Relaxed structures: I-43d Cu15Si4(100) on Fm-3m YN(100)

1 cell of Cu15Si4(100) on 8 of YN(100), with [001] along [001]; the film is strained by +1.9% and +1.9% in the plane and −2.1% along its normal. The learned potential PET-MAD placed the film on the substrate, for up to three pairs of terminations. DFT then relaxed up to 6 Å on each side of the interface, with the rest of the substrate held and the rest of the film rigid, and the same atoms of each slab alone.

The interface (75 Cu, 80 N, 20 Si and 80 Y atoms), relaxed in r2SCAN+rVV10:
255
Lattice="6.9108 6.9108 0 -6.9108 6.9108 0 0 0 48" pbc="T T F"
Y -1.728 5.181 6.64
Y 1.728 5.181 6.64
Y -5.183 8.636 6.64
Y -1.728 8.636 6.64
Y 1.728 8.636 6.64
Y 5.183 8.636 6.64
Y -1.728 12.092 6.64
Y 1.728 12.092 6.64
N -0.005 3.452 6.677
N 3.451 3.452 6.677
N -3.46 6.907 6.677
N -0.005 6.907 6.677
N 3.451 6.907 6.677
N 6.906 6.907 6.677
N -0.005 10.363 6.677
N 3.451 10.363 6.677
N 1.723 1.727 9.004
Y -3.452 3.456 9.022
Y 0.003 3.456 9.022
N -1.733 5.182 9.004
N 1.723 5.182 9.004
N 5.178 5.182 9.004
Y -6.907 6.911 9.022
Y -3.452 6.911 9.022
Y 0.003 6.911 9.022
Y 3.459 6.911 9.022
N -1.733 8.638 9.004
N 1.723 8.638 9.004
N 5.178 8.638 9.004
Y -3.452 10.367 9.022
Y 0.003 10.367 9.022
N 1.723 12.093 9.004
N 0 0 11.475
Y -1.728 1.728 11.475
Y 1.728 1.728 11.475
N -3.455 3.455 11.475
N 0 3.455 11.475
N 3.455 3.455 11.475
Y -5.183 5.183 11.475
Y -1.728 5.183 11.475
Y 1.728 5.183 11.475
Y 5.183 5.183 11.475
N -3.455 6.911 11.475
N 0 6.911 11.475
N 3.455 6.911 11.475
Y -1.728 8.639 11.475
Y 1.728 8.639 11.475
N 0 10.366 11.475
Y 0 0 13.918
N -1.728 1.728 13.918
N 1.728 1.728 13.918
Y -3.455 3.455 13.918
Y 0 3.455 13.918
Y 3.455 3.455 13.918
N -5.183 5.183 13.918
N -1.728 5.183 13.918
N 1.728 5.183 13.918
N 5.183 5.183 13.918
Y -3.455 6.911 13.918
Y 0 6.911 13.918
Y 3.455 6.911 13.918
N -1.728 8.639 13.918
N 1.728 8.639 13.918
Y 0 10.366 13.918
N 0 0 16.361
Y -1.728 1.728 16.361
Y 1.728 1.728 16.361
N -3.455 3.455 16.361
N 0 3.455 16.361
N 3.455 3.455 16.361
Y -5.183 5.183 16.361
Y -1.728 5.183 16.361
Y 1.728 5.183 16.361
Y 5.183 5.183 16.361
N -3.455 6.911 16.361
N 0 6.911 16.361
N 3.455 6.911 16.361
Y -1.728 8.639 16.361
Y 1.728 8.639 16.361
N 0 10.366 16.361
Y 0 0 18.805
N -1.728 1.728 18.805
N 1.728 1.728 18.805
Y -3.455 3.455 18.805
Y 0 3.455 18.805
Y 3.455 3.455 18.805
N -5.183 5.183 18.805
N -1.728 5.183 18.805
N 1.728 5.183 18.805
N 5.183 5.183 18.805
Y -3.455 6.911 18.805
Y 0 6.911 18.805
Y 3.455 6.911 18.805
N -1.728 8.639 18.805
N 1.728 8.639 18.805
Y 0 10.366 18.805
N 0 0 21.248
Y -1.728 1.728 21.248
Y 1.728 1.728 21.248
N -3.455 3.455 21.248
N 0 3.455 21.248
N 3.455 3.455 21.248
Y -5.183 5.183 21.248
Y -1.728 5.183 21.248
Y 1.728 5.183 21.248
Y 5.183 5.183 21.248
N -3.455 6.911 21.248
N 0 6.911 21.248
N 3.455 6.911 21.248
Y -1.728 8.639 21.248
Y 1.728 8.639 21.248
N 0 10.366 21.248
Y 0 0 23.691
N -1.728 1.728 23.691
N 1.728 1.728 23.691
Y -3.455 3.455 23.691
Y 0 3.455 23.691
Y 3.455 3.455 23.691
N -5.183 5.183 23.691
N -1.728 5.183 23.691
N 1.728 5.183 23.691
N 5.183 5.183 23.691
Y -3.455 6.911 23.691
Y 0 6.911 23.691
Y 3.455 6.911 23.691
N -1.728 8.639 23.691
N 1.728 8.639 23.691
Y 0 10.366 23.691
Y -1.716 1.738 26.11
Y 1.736 1.738 26.121
N -0.008 3.463 26.123
Y -5.19 5.201 26.139
Y -1.712 5.207 26.134
Y 1.716 5.17 26.115
N -6.904 6.91 26.134
N 3.454 6.906 26.129
Y -1.746 8.621 26.146
Y 1.742 8.62 26.144
N -3.449 10.358 26.128
Y -1.734 12.084 26.106
N -3.465 3.476 26.157
N -3.459 6.908 26.176
N 0.004 6.931 26.178
N 0.012 10.342 26.152
N -1.716 1.745 28.413
N 1.732 1.745 28.433
N 1.707 5.157 28.429
N -1.726 12.069 28.409
Y -0.021 0.112 28.537
Y -3.334 3.52 28.504
N -1.715 5.216 28.484
Y 3.491 6.79 28.509
Y -0.089 10.322 28.479
Y 0.053 3.449 28.596
Y 3.378 3.47 28.601
N 1.846 8.621 28.577
N -1.763 8.667 28.569
N 1.629 12.085 28.577
Y 0.008 6.805 28.658
Y -3.465 6.993 28.656
Si 2.225 8.594 30.34
Si 1.279 12.044 30.347
Cu 5.034 8.601 30.383
Cu -1.615 12.095 30.367
Cu -1.802 8.955 30.615
Cu -1.323 4.165 31.225
Cu -1.703 6.625 31.267
Cu 0.526 9.919 31.289
Cu 2.992 10.665 31.327
Cu 1.126 4.608 31.398
Cu -4.381 9.109 31.449
Cu -4.254 6.505 31.52
Cu 0.822 7.177 31.515
Cu 3.552 6.922 31.615
Cu -0.091 13.646 31.648
Si 3.543 4.451 31.831
Si 0.004 2.255 31.859
Cu -0.98 11.232 32.508
Cu 4.419 9.252 32.597
Si -0.753 8.537 32.774
Si -2.742 5.125 32.88
Cu 1.973 8.846 32.918
Cu 1.486 11.71 32.909
Cu -2.957 7.634 33.125
Cu -0.411 5.972 33.162
Cu 2.099 5.934 33.384
Cu -5.492 7.73 33.373
Cu 1.73 3.375 33.464
Cu -2.647 9.981 33.732
Cu -0.803 3.628 33.776
Cu -0.92 1.063 33.889
Cu 4.436 5.644 33.858
Si 3.531 7.847 34.301
Cu 0.304 10.04 34.325
Si -0.06 12.667 34.297
Cu 3.125 10.502 34.361
Cu -4.256 6.032 34.718
Cu 0.819 7.609 34.715
Si 0.648 5.084 35.127
Cu -1.872 5.439 35.086
Cu -1.553 8.199 35.061
Si -4.059 8.536 35.121
Cu 0.568 2.684 35.552
Cu 2.92 4.019 35.551
Cu -2.061 2.479 35.763
Cu -1.374 11.132 35.761
Cu 5.194 6.805 35.879
Cu 2.61 6.462 35.998
Cu -6.044 7.151 35.998
Cu 2.424 9.034 36.222
Cu 1.051 11.489 36.222
Si -3.46 4.457 36.63
Si 0.027 9.157 36.629
Cu -0.366 6.621 36.713
Cu -3.062 6.99 36.715
Cu -0.908 4.231 37.042
Cu -2.529 9.382 37.043
Si -0.589 1.588 37.376
Cu 1.497 4.736 37.384
Si 4.066 5.112 37.377
Cu -4.934 8.877 37.383
Cu 3.876 7.481 37.864
Cu -0.4 13.037 37.863
Cu -4.834 5.92 38.052
Cu 1.401 7.69 38.053
Cu 1.739 10.259 38.246
Cu -2.63 2.969 38.328
Cu -0.803 10.639 38.329
Cu -2.468 5.51 38.618
Cu -0.968 8.099 38.615
Cu 0.312 3.148 38.927
Cu 3.156 3.551 38.929
Si -0.041 5.659 39.001
Si -3.394 7.954 38.998
Cu 2.511 5.907 39.372
Cu -5.943 7.704 39.372
Cu 4.923 5.513 39.53
Cu 5.466 8.089 39.526
Si 2.785 8.493 39.915
Si 0.692 12.025 39.914
Cu -3.932 3.98 40.273
Cu 0.5 9.628 40.275
Cu -1.378 4.274 40.478
Cu -4.208 6.387 40.518
Cu -1.716 6.809 40.531
Cu 0.779 7.223 40.52
Cu -2.055 9.343 40.472
Cu 1.153 4.471 40.863
Cu -4.578 9.133 40.869
Si -0.036 2.351 41.218
Si 3.514 4.348 41.223
Cu 3.866 6.778 41.267
Cu 6.525 6.83 41.264
Cu 4.502 9.182 41.398
Cu -1.021 11.337 41.404

The strained slab of I-43d Cu15Si4(100) alone (75 Cu and 20 Si atoms), relaxed in r2SCAN+rVV10:
95
Lattice="6.9108 6.9108 0 -6.9108 6.9108 0 0 0 24" pbc="T T F"
Si 2.747 8.585 6.546
Si 0.747 11.937 6.547
Cu 5.244 5.466 6.641
Cu 5.162 8.148 6.643
Cu 0.603 9.62 6.904
Cu 2.89 10.902 6.904
Cu -1.316 4.195 7.292
Cu -1.709 6.805 7.272
Cu -2.1 9.413 7.292
Cu -4.392 6.503 7.419
Cu 0.975 7.108 7.417
Cu 1.084 4.524 7.58
Cu -4.5 9.087 7.584
Cu 3.521 6.823 7.822
Cu -0.027 13.699 7.825
Si 0.028 2.288 7.875
Si 3.467 4.412 7.873
Cu 4.219 9.411 8.454
Cu -0.728 11.111 8.453
Si -2.849 5.154 8.751
Si -0.568 8.456 8.752
Cu 1.895 8.911 8.878
Cu 1.598 11.611 8.878
Cu -0.406 5.977 9.108
Cu -3.009 7.631 9.112
Cu 2.117 5.853 9.511
Cu -5.534 7.76 9.513
Cu 1.745 3.351 9.606
Cu -1.047 1.083 9.817
Cu -0.88 3.608 9.76
Cu 4.539 5.617 9.817
Cu -2.542 10.004 9.759
Si 3.493 7.886 10.298
Si -0.001 12.637 10.298
Cu 0.334 10.009 10.417
Cu 3.158 10.514 10.418
Cu -4.265 6.017 10.732
Cu 0.845 7.594 10.73
Cu -1.879 5.47 11.049
Si 0.592 5.063 11.145
Cu -1.54 8.146 11.052
Si -4.011 8.549 11.146
Cu 0.525 2.675 11.582
Cu 2.965 4.027 11.582
Cu -2.054 2.48 11.781
Cu -1.367 11.132 11.78
Cu 5.201 6.805 11.899
Cu 2.617 6.463 12.017
Cu -6.037 7.151 12.017
Cu 2.431 9.035 12.241
Cu 1.058 11.489 12.241
Si -3.452 4.457 12.649
Si 0.034 9.157 12.648
Cu -0.359 6.621 12.732
Cu -3.055 6.99 12.734
Cu -0.9 4.231 13.061
Cu -2.522 9.382 13.062
Si -0.582 1.589 13.395
Cu 1.504 4.737 13.403
Si 4.073 5.112 13.396
Cu -4.926 8.878 13.402
Cu 3.883 7.481 13.883
Cu -0.393 13.037 13.882
Cu -4.827 5.921 14.071
Cu 1.408 7.691 14.072
Cu -2.623 2.97 14.347
Cu 1.746 10.259 14.265
Cu -0.796 10.639 14.348
Cu -2.461 5.51 14.637
Cu -0.961 8.099 14.634
Cu 0.319 3.149 14.946
Cu 3.164 3.552 14.948
Si -0.033 5.66 15.02
Si -3.387 7.955 15.017
Cu 2.518 5.907 15.391
Cu -5.936 7.705 15.391
Cu 4.93 5.514 15.548
Cu 5.474 8.09 15.545
Si 2.793 8.494 15.934
Si 0.7 12.026 15.933
Cu -3.925 3.981 16.292
Cu 0.507 9.629 16.294
Cu -1.37 4.274 16.497
Cu -4.201 6.387 16.537
Cu -1.709 6.809 16.549
Cu 0.786 7.223 16.539
Cu -2.047 9.344 16.491
Cu 1.16 4.471 16.882
Cu -4.571 9.133 16.888
Si -0.028 2.351 17.238
Si 3.522 4.348 17.242
Cu 3.874 6.778 17.286
Cu 6.533 6.83 17.283
Cu 4.509 9.182 17.417
Cu -1.014 11.337 17.423
